Relaxed structures from a DFT study of Si in place of Hf at the 180° domain wall on (110) in polar orthorhombic (Pca21) Hf0.5Zr0.5O2

They can include metastable forms and reference structures, such as a clean host or a free molecule. Learned potentials proposed many of the starting structures, and made any amorphous part.

The defect with the wall at one place (Hf35O144SiZr36), relaxed in r2SCAN+rVV10:
216
Lattice="10.1258 0 0 5.0629 7.2776 0 0.0004 -2.2373 32.5797" pbc="T T T"
O 2.26 2.005 0.042
O 7.323 2.005 0.041
Zr 7.712 3.931 0.723
Zr 12.775 3.931 0.724
Zr 2.463 0.143 0.835
Zr 7.526 0.143 0.835
O 4.627 2.891 1.028
O 9.689 2.89 1.028
O 6.353 5.62 1.018
O 11.416 5.62 1.019
O 8.894 5.656 1.113
O 13.957 5.657 1.113
O 3.798 0.573 2.456
O 8.861 0.573 2.456
O 7.035 3.267 2.526
O 12.099 3.268 2.527
O 1.256 0.601 2.637
O 6.319 0.601 2.637
Hf 5.079 6.088 2.748
Hf 10.142 6.088 2.748
Hf 5.107 2.309 2.902
Hf 10.171 2.31 2.902
O 4.473 4.248 3.403
O 9.536 4.248 3.402
O 6.965 5.746 3.762
O 12.026 5.745 3.763
Zr 2.566 0.451 4.333
Zr 7.628 0.451 4.333
Zr 7.642 3.965 4.456
Zr 12.706 3.966 4.459
O 3.846 2.118 4.63
O 8.909 2.117 4.629
O 6.362 2.246 4.722
O 11.426 2.247 4.723
O 9.478 6.647 4.661
O 14.54 6.646 4.662
O 6.941 -0.151 6.149
O 1.874 -0.148 6.148
O 3.846 4.304 6.135
O 8.91 4.302 6.131
O 6.362 4.422 6.244
O 11.425 4.419 6.247
Hf 5.098 2.588 6.387
Hf 10.161 2.587 6.385
Hf 5.097 6.099 6.513
Hf 10.163 6.099 6.509
O 4.421 0.769 7.002
O 9.485 0.767 7.005
O 6.94 2.268 7.428
O 11.997 2.269 7.441
Zr 7.631 4.236 7.968
Zr 12.693 4.234 7.979
Zr 2.569 0.478 8.095
Zr 7.634 0.48 8.095
O 8.906 5.915 8.227
O 13.972 5.912 8.241
O 9.474 3.145 8.315
O 4.411 3.15 8.318
O 6.356 6.043 8.349
O 11.422 6.04 8.35
O 3.839 0.807 9.764
O 8.904 0.801 9.775
O 6.922 3.644 9.78
O 12.007 3.659 9.806
O 1.293 0.94 9.893
O 6.359 0.93 9.876
Hf 5.103 6.376 10.022
Hf 10.161 6.375 10.013
Hf 5.087 2.6 10.159
Hf 10.168 2.619 10.152
O 9.469 4.567 10.617
O 4.425 4.565 10.658
O 6.951 6.072 11.046
O 11.989 6.057 11.082
Zr 7.623 0.745 11.607
Zr 2.564 0.756 11.621
Zr 7.618 4.26 11.698
Zr 12.719 4.271 11.758
O 4.418 -0.314 11.946
O 3.841 2.43 11.873
O 8.912 2.421 11.866
O 9.448 -0.367 11.967
O 6.35 2.529 11.98
O 11.428 2.574 11.992
O 8.922 4.621 13.349
O 1.846 0.16 13.432
O 6.358 4.754 13.425
O 6.933 0.155 13.452
O 3.856 4.534 13.51
O 11.427 4.76 13.523
Hf 5.152 2.867 13.705
Hf 10.17 2.889 13.655
Hf 10.142 -0.875 13.803
Hf 5.093 -0.849 13.768
O 4.432 1.095 14.292
O 9.512 1.087 14.316
O 7.111 2.607 14.544
O 12.08 2.612 14.666
Zr 7.642 4.584 15.104
Zr 12.643 4.58 15.253
O 3.78 -1.023 15.422
Zr 2.505 0.792 15.393
Zr 7.579 0.821 15.37
O 8.833 -1.03 15.48
O 9.579 3.552 15.543
O 1.233 -1.027 15.649
O 6.292 -0.927 15.722
O 4.851 3.432 15.734
O 6.209 1.486 16.924
O 11.289 1.176 16.975
O 7.203 3.903 16.99
O 3.692 1.153 17.09
O 8.805 1.211 17.105
O 12.124 3.9 17.053
Si 5.671 3.191 17.219
Hf 10.02 -0.623 17.282
Hf 4.873 -0.524 17.25
Hf 10.143 2.912 17.388
O 4.896 4.632 17.873
O 9.773 4.839 17.983
O 2.844 -0.874 18.157
O 8.073 -0.894 18.192
Zr 2.485 1.097 18.811
Zr 7.514 1.051 18.831
Zr 12.823 4.467 18.924
O 6.251 2.853 18.957
Zr 7.753 4.59 18.968
O 5.647 -0.021 19.08
O 10.661 -0.035 19.134
O 8.844 2.757 19.143
O 11.357 2.781 19.169
O 3.728 2.738 19.294
O 11.483 4.947 20.539
O 3.208 0.383 20.616
O 8.275 0.42 20.613
O 6.415 4.937 20.559
O 8.956 5.009 20.737
O 14.024 5.015 20.732
Hf 5.105 3.207 20.776
Hf 10.187 3.209 20.851
Hf 5.113 -0.568 20.983
Hf 10.169 -0.568 21.007
O 5.821 1.389 21.374
O 10.834 1.374 21.481
O 3.287 2.872 21.926
O 8.329 2.874 21.869
Zr 7.638 4.84 22.442
Zr 12.72 4.846 22.425
Zr 2.586 1.084 22.545
Zr 7.646 1.091 22.546
O 1.31 -0.762 22.723
O 6.37 -0.746 22.694
O 5.81 3.75 22.748
O 3.87 -0.624 22.811
O 8.917 -0.623 22.819
O 10.873 3.769 22.754
O 6.377 1.417 24.215
O 11.445 1.425 24.23
O 8.358 4.255 24.243
O 13.418 4.267 24.247
O 3.866 1.541 24.347
O 8.927 1.549 24.336
Hf 5.124 -0.292 24.48
Hf 10.19 -0.288 24.485
Hf 5.125 3.222 24.591
Hf 10.197 3.219 24.61
O 5.808 5.171 25.091
O 10.873 5.171 25.09
O 3.284 -0.605 25.524
O 8.349 -0.598 25.527
Zr 2.603 1.359 26.07
Zr 7.662 1.358 26.068
Zr 7.663 4.874 26.185
Zr 12.73 4.877 26.185
O 6.384 3.036 26.319
O 11.449 3.038 26.331
O 5.816 0.278 26.413
O 10.879 0.278 26.415
O 3.87 3.155 26.44
O 8.935 3.153 26.439
O 3.304 0.761 27.904
O 8.367 0.764 27.902
O 6.393 5.208 27.854
O 11.456 5.211 27.855
O 8.941 5.343 27.939
O 14.004 5.344 27.94
Hf 5.125 3.499 28.11
Hf 10.189 3.501 28.114
Hf 5.144 -0.271 28.249
Hf 10.207 -0.27 28.25
O 5.796 1.7 28.76
O 10.857 1.699 28.764
O 8.307 3.197 29.119
O 13.37 3.197 29.119
Zr 7.67 5.146 29.674
Zr 12.734 5.147 29.674
Zr 2.638 1.376 29.824
Zr 7.701 1.376 29.823
O 1.381 -0.42 29.931
O 6.444 -0.419 29.932
O 5.717 4.147 30.036
O 10.781 4.148 30.037
O 3.932 -0.397 30.127
O 8.994 -0.396 30.127
O 3.902 1.803 31.458
O 8.965 1.803 31.458
O 8.154 4.51 31.533
O 13.217 4.51 31.533
O 6.413 1.85 31.557
O 11.476 1.85 31.558
Hf 5.264 0.047 31.732
Hf 10.327 0.047 31.732
Hf 5.064 3.527 31.858
Hf 10.127 3.527 31.859
O 0.37 -1.827 32.483
O 5.433 -1.827 32.483

The defect with the wall at one place (Hf35O144SiZr36), relaxed in r2SCAN+rVV10:
216
Lattice="10.1258 0 0 5.0629 7.2776 0 0.0004 -2.2373 32.5797" pbc="T T T"
O 2.27 2.004 0.038
O 7.333 2.005 0.038
Zr 7.722 3.928 0.723
Zr 12.785 3.928 0.723
Zr 2.469 0.141 0.832
Zr 7.532 0.141 0.831
O 4.634 2.885 1.024
O 9.697 2.885 1.024
O 6.361 5.617 1.016
O 11.424 5.617 1.016
O 8.903 5.654 1.107
O 13.965 5.654 1.107
O 3.8 0.566 2.455
O 8.863 0.566 2.455
O 7.036 3.26 2.523
O 12.099 3.261 2.523
O 1.259 0.593 2.637
O 6.322 0.593 2.637
Hf 5.081 6.08 2.747
Hf 10.145 6.08 2.746
Hf 5.109 2.301 2.9
Hf 10.171 2.301 2.899
O 4.47 4.239 3.399
O 9.533 4.239 3.399
O 6.961 5.735 3.763
O 12.023 5.735 3.763
Zr 2.564 0.44 4.333
Zr 7.626 0.439 4.334
Zr 7.639 3.955 4.456
Zr 12.702 3.955 4.456
O 3.843 2.107 4.626
O 8.906 2.106 4.626
O 6.359 2.236 4.722
O 11.423 2.236 4.721
O 9.472 6.632 4.659
O 14.534 6.632 4.66
O 1.862 -0.163 6.145
O 6.928 -0.164 6.146
O 3.837 4.287 6.135
O 8.901 4.286 6.134
O 6.354 4.405 6.249
O 11.416 4.404 6.247
Hf 5.089 2.572 6.385
Hf 10.151 2.571 6.383
Hf 5.088 6.081 6.512
Hf 10.152 6.082 6.509
O 4.405 0.752 6.998
O 9.47 0.75 7
O 6.923 2.249 7.436
O 11.983 2.252 7.441
Zr 7.616 4.214 7.981
Zr 12.679 4.216 7.98
Zr 2.554 0.46 8.091
Zr 7.62 0.461 8.093
O 8.892 5.896 8.227
O 13.957 5.893 8.236
O 4.396 3.129 8.318
O 9.457 3.124 8.314
O 6.343 6.024 8.352
O 11.407 6.025 8.351
O 3.821 0.786 9.758
O 8.889 0.776 9.768
O 6.905 3.62 9.794
O 11.979 3.637 9.804
O 1.273 0.915 9.894
O 6.338 0.911 9.89
Hf 10.135 6.35 10.012
Hf 5.079 6.35 10.021
Hf 5.072 2.587 10.158
Hf 10.141 2.598 10.153
O 4.386 4.54 10.647
O 9.434 4.542 10.619
O 6.898 6.034 11.071
O 11.946 6.027 11.09
Zr 2.541 0.734 11.606
Zr 7.605 0.725 11.606
Zr 7.6 4.248 11.738
Zr 12.688 4.251 11.753
O 4.359 -0.369 11.937
O 3.817 2.404 11.87
O 8.884 2.39 11.86
O 9.408 -0.411 11.965
O 6.319 2.542 12.014
O 11.398 2.56 11.996
O 1.786 0.157 13.396
O 6.895 0.17 13.416
O 8.89 4.536 13.377
O 3.839 4.506 13.501
O 6.343 4.719 13.545
O 11.419 4.718 13.553
Hf 5.094 2.836 13.706
Hf 10.14 2.862 13.665
Hf 5.077 -0.909 13.752
Hf 10.124 -0.902 13.803
O 4.366 1.052 14.248
O 9.426 1.056 14.277
O 6.92 2.578 14.694
O 11.979 2.584 14.722
Zr 2.518 0.752 15.335
Zr 7.598 4.53 15.267
Zr 12.671 4.529 15.288
Zr 7.573 0.8 15.358
O 8.885 6.139 15.382
O 13.93 6.208 15.521
O 1.262 -0.956 15.636
O 6.326 -0.885 15.618
O 9.416 3.418 15.592
O 4.422 3.309 15.832
O 3.623 0.744 16.997
O 8.763 1.15 17.037
O 11.322 1.266 17.1
O 6.734 3.914 17.097
O 11.869 4.034 17.068
O 6.037 1.501 17.203
Hf 5.062 -0.612 17.273
Hf 10.116 -0.549 17.306
Hf 10.101 2.916 17.429
Si 5.17 3.163 17.364
O 4.522 4.833 17.869
O 9.342 4.891 17.858
O 6.994 -0.843 18.241
O 1.8 -0.894 18.359
O 3.935 2.742 18.655
Zr 2.61 1.065 18.779
Zr 7.493 1.137 18.832
Zr 12.716 4.575 18.922
Zr 7.552 4.588 19.022
O 8.857 2.767 19.113
O 4.517 0.022 19.218
O 9.49 0.052 19.198
O 11.439 2.81 19.269
O 6.329 2.862 19.381
O 11.43 5.004 20.571
O 2.1 0.427 20.672
O 7.122 0.453 20.698
O 6.359 5.012 20.686
O 8.906 5.025 20.716
O 13.984 5.007 20.658
Hf 4.999 3.24 20.912
Hf 10.072 3.236 20.881
Hf 5.186 -0.573 21.02
Hf 10.269 -0.54 20.967
O 4.776 1.354 21.624
O 9.914 1.366 21.641
O 13.044 2.952 21.686
O 8.029 2.954 21.81
Zr 12.676 4.876 22.424
Zr 2.722 1.088 22.542
Zr 7.619 4.883 22.469
Zr 7.81 1.087 22.566
O 8.979 -0.722 22.708
O 3.906 -0.716 22.757
O 6.434 -0.685 22.847
O 5.634 3.796 22.756
O 10.712 3.846 22.751
O 1.373 -0.666 22.852
O 6.468 1.507 24.191
O 11.53 1.52 24.189
O 13.346 4.198 24.228
O 8.297 4.203 24.267
O 3.941 1.534 24.36
O 9.011 1.533 24.365
Hf 5.181 -0.254 24.48
Hf 10.248 -0.254 24.471
Hf 5.152 3.233 24.641
Hf 10.223 3.245 24.628
O 5.785 5.176 25.119
O 10.844 5.183 25.137
O 3.292 -0.595 25.492
O 8.351 -0.598 25.472
Zr 2.633 1.378 26.057
Zr 7.701 1.379 26.061
Zr 7.686 4.891 26.184
Zr 12.744 4.894 26.172
O 5.846 0.307 26.397
O 10.907 0.3 26.39
O 6.415 3.045 26.364
O 11.478 3.048 26.359
O 3.896 3.168 26.437
O 8.963 3.16 26.445
O 3.324 0.769 27.893
O 8.385 0.762 27.892
O 6.415 5.231 27.857
O 11.481 5.232 27.854
O 8.965 5.353 27.934
O 14.026 5.354 27.929
Hf 5.15 3.514 28.115
Hf 10.217 3.514 28.113
Hf 5.168 -0.257 28.241
Hf 10.231 -0.259 28.24
O 5.807 1.705 28.766
O 10.871 1.703 28.761
O 8.326 3.204 29.116
O 13.388 3.206 29.115
Zr 7.693 5.156 29.67
Zr 12.757 5.157 29.667
Zr 2.657 1.383 29.818
Zr 7.719 1.384 29.818
O 1.401 -0.412 29.929
O 6.463 -0.412 29.929
O 5.737 4.154 30.036
O 10.802 4.154 30.036
O 3.953 -0.39 30.117
O 9.017 -0.39 30.116
O 3.915 1.804 31.456
O 8.978 1.804 31.456
O 8.17 4.516 31.53
O 13.233 4.517 31.529
O 6.428 1.852 31.554
O 11.491 1.852 31.554
Hf 5.28 0.049 31.728
Hf 10.343 0.049 31.727
Hf 5.076 3.528 31.855
Hf 10.139 3.528 31.854
O 0.385 -1.827 32.48
O 5.447 -1.827 32.48

The defect with the wall at one place (Hf35O144SiZr36), relaxed in r2SCAN+rVV10:
216
Lattice="10.1258 0 0 5.0629 7.2776 0 0.0004 -2.2373 32.5797" pbc="T T T"
O 2.239 2.003 0.041
O 7.302 2.003 0.041
Zr 7.689 3.931 0.72
Zr 12.753 3.932 0.719
Zr 2.448 0.144 0.836
Zr 7.511 0.144 0.836
O 4.608 2.894 1.03
O 9.671 2.894 1.03
O 6.336 5.621 1.018
O 11.398 5.621 1.017
O 8.876 5.654 1.117
O 13.939 5.654 1.117
O 3.791 0.572 2.453
O 8.854 0.571 2.453
O 7.03 3.266 2.526
O 12.092 3.266 2.524
O 1.25 0.598 2.633
O 6.312 0.599 2.634
Hf 5.073 6.086 2.745
Hf 10.136 6.086 2.745
Hf 5.105 2.308 2.899
Hf 10.167 2.308 2.898
O 4.474 4.246 3.402
O 9.537 4.246 3.403
O 6.965 5.743 3.758
O 12.029 5.744 3.756
Zr 2.568 0.449 4.324
Zr 7.631 0.449 4.325
Zr 12.712 3.963 4.45
Zr 7.648 3.964 4.453
O 3.851 2.114 4.627
O 8.914 2.114 4.627
O 6.369 2.241 4.716
O 11.432 2.239 4.714
O 9.483 6.646 4.658
O 14.546 6.645 4.66
O 1.896 -0.156 6.144
O 6.959 -0.154 6.143
O 3.864 4.299 6.125
O 8.925 4.3 6.127
O 6.379 4.414 6.238
O 11.442 4.415 6.23
Hf 5.116 2.582 6.381
Hf 10.178 2.583 6.377
Hf 5.12 6.095 6.503
Hf 10.181 6.094 6.502
O 4.448 0.762 6.997
O 9.511 0.763 6.999
O 6.965 2.263 7.425
O 12.028 2.264 7.418
Zr 7.656 4.231 7.963
Zr 12.721 4.233 7.951
Zr 2.599 0.473 8.083
Zr 7.662 0.472 8.085
O 8.937 5.906 8.229
O 14 5.908 8.228
O 4.443 3.143 8.312
O 9.505 3.146 8.306
O 6.389 6.028 8.341
O 11.451 6.03 8.331
O 3.884 0.796 9.756
O 8.948 0.802 9.758
O 6.981 3.639 9.79
O 12.035 3.642 9.771
O 1.34 0.923 9.859
O 6.401 0.928 9.865
Hf 5.143 6.373 10.011
Hf 10.209 6.362 10.006
Hf 5.148 2.6 10.143
Hf 10.2 2.599 10.134
O 4.479 4.558 10.629
O 9.533 4.555 10.637
O 12.08 6.064 11.017
O 6.991 6.06 11.055
Zr 2.627 0.739 11.586
Zr 7.679 0.736 11.595
Zr 12.752 4.25 11.682
Zr 7.67 4.258 11.729
O 4.476 -0.341 11.935
O 3.906 2.42 11.86
O 8.959 2.421 11.861
O 11.488 2.506 11.946
O 9.538 -0.338 11.955
O 6.418 2.523 11.986
O 1.948 0.137 13.439
O 6.995 0.145 13.424
O 3.899 4.584 13.406
O 8.946 4.594 13.415
O 11.468 4.726 13.354
O 6.407 4.715 13.471
Hf 10.254 2.86 13.612
Hf 5.196 2.874 13.683
Hf 0.109 -0.889 13.781
Hf 5.152 -0.888 13.769
O 4.526 1.068 14.284
O 9.604 1.083 14.315
O 12.193 2.58 14.579
O 7.105 2.599 14.69
Zr 12.723 4.545 15.09
Zr 7.761 4.528 15.226
Zr 2.592 0.771 15.339
Zr 7.644 0.735 15.366
O 8.938 -1.055 15.459
O 3.885 -0.989 15.486
O 9.926 3.613 15.497
O 4.584 3.462 15.594
O 11.455 6.198 15.582
O 1.356 -1.043 15.658
O 6.409 1.012 16.973
O 11.398 1.216 16.95
O 8.914 1.197 17.106
O 3.894 1.493 17.109
O 8.012 3.86 17.101
O 12.833 3.868 17.059
Hf 10.107 -0.628 17.258
Hf 5.077 -0.547 17.253
Si 4.286 3.239 17.252
Hf 10.072 2.942 17.401
O 5.293 4.582 17.719
O 10.61 4.896 17.944
O 3.117 -0.835 18.148
O 8.226 -0.928 18.231
Zr 2.522 1.1 18.79
Zr 7.505 1.135 18.773
O 3.819 2.978 19.014
Zr 7.508 4.534 18.964
Zr 12.522 4.679 19.021
O 10.8 -0.103 19.114
O 5.7 -0.013 19.18
O 11.37 2.742 19.173
O 8.879 2.871 19.175
O 6.398 2.76 19.353
O 3.187 0.504 20.603
O 8.225 0.472 20.608
O 6.23 4.978 20.601
O 11.293 4.946 20.657
O 8.783 5.045 20.689
O 13.853 5.043 20.739
Hf 5.026 3.218 20.826
Hf 10.084 3.197 20.878
Hf 5.004 -0.541 21.013
Hf 10.061 -0.549 20.991
O 5.641 1.383 21.549
O 10.747 1.375 21.48
O 3.14 2.89 21.845
O 8.252 2.894 21.91
Zr 7.542 4.857 22.444
Zr 7.548 1.102 22.548
Zr 12.617 4.852 22.473
Zr 2.497 1.106 22.562
O 1.215 -0.734 22.709
O 6.281 -0.745 22.728
O 3.756 -0.624 22.823
O 8.826 -0.615 22.828
O 5.713 3.769 22.768
O 10.78 3.757 22.8
O 11.37 1.429 24.243
O 6.31 1.431 24.252
O 3.788 1.556 24.336
O 8.271 4.267 24.255
O 13.346 4.25 24.259
O 8.85 1.551 24.351
Hf 5.049 -0.283 24.487
Hf 10.109 -0.281 24.484
Hf 5.065 3.222 24.62
Hf 10.111 3.222 24.633
O 5.736 5.18 25.1
O 10.799 5.181 25.11
O 3.215 -0.591 25.533
O 8.276 -0.6 25.535
Zr 2.534 1.362 26.079
Zr 7.594 1.36 26.081
Zr 7.599 4.884 26.192
Zr 12.663 4.879 26.198
O 6.322 3.047 26.342
O 11.383 3.043 26.344
O 5.744 0.284 26.421
O 10.811 0.284 26.42
O 3.808 3.152 26.451
O 8.864 3.159 26.456
O 3.247 0.761 27.91
O 8.311 0.76 27.911
O 6.338 5.217 27.864
O 11.402 5.216 27.866
O 8.887 5.347 27.946
O 13.951 5.345 27.946
Hf 5.073 3.502 28.119
Hf 10.134 3.503 28.122
Hf 5.092 -0.269 28.258
Hf 10.156 -0.268 28.257
O 5.744 1.701 28.77
O 10.805 1.701 28.772
O 8.258 3.199 29.127
O 13.321 3.199 29.124
Zr 7.625 5.148 29.68
Zr 12.689 5.148 29.681
Zr 2.596 1.378 29.829
Zr 7.659 1.377 29.829
O 1.338 -0.417 29.938
O 6.401 -0.417 29.938
O 5.676 4.148 30.041
O 10.739 4.149 30.042
O 3.889 -0.396 30.134
O 8.952 -0.397 30.134
O 3.871 1.804 31.458
O 8.934 1.804 31.459
O 8.122 4.506 31.535
O 13.185 4.505 31.535
O 6.381 1.848 31.561
O 11.444 1.849 31.561
Hf 5.23 0.045 31.733
Hf 10.293 0.045 31.733
Hf 5.037 3.526 31.863
Hf 10.099 3.526 31.863
O 0.339 -1.826 32.487
O 5.402 -1.826 32.487
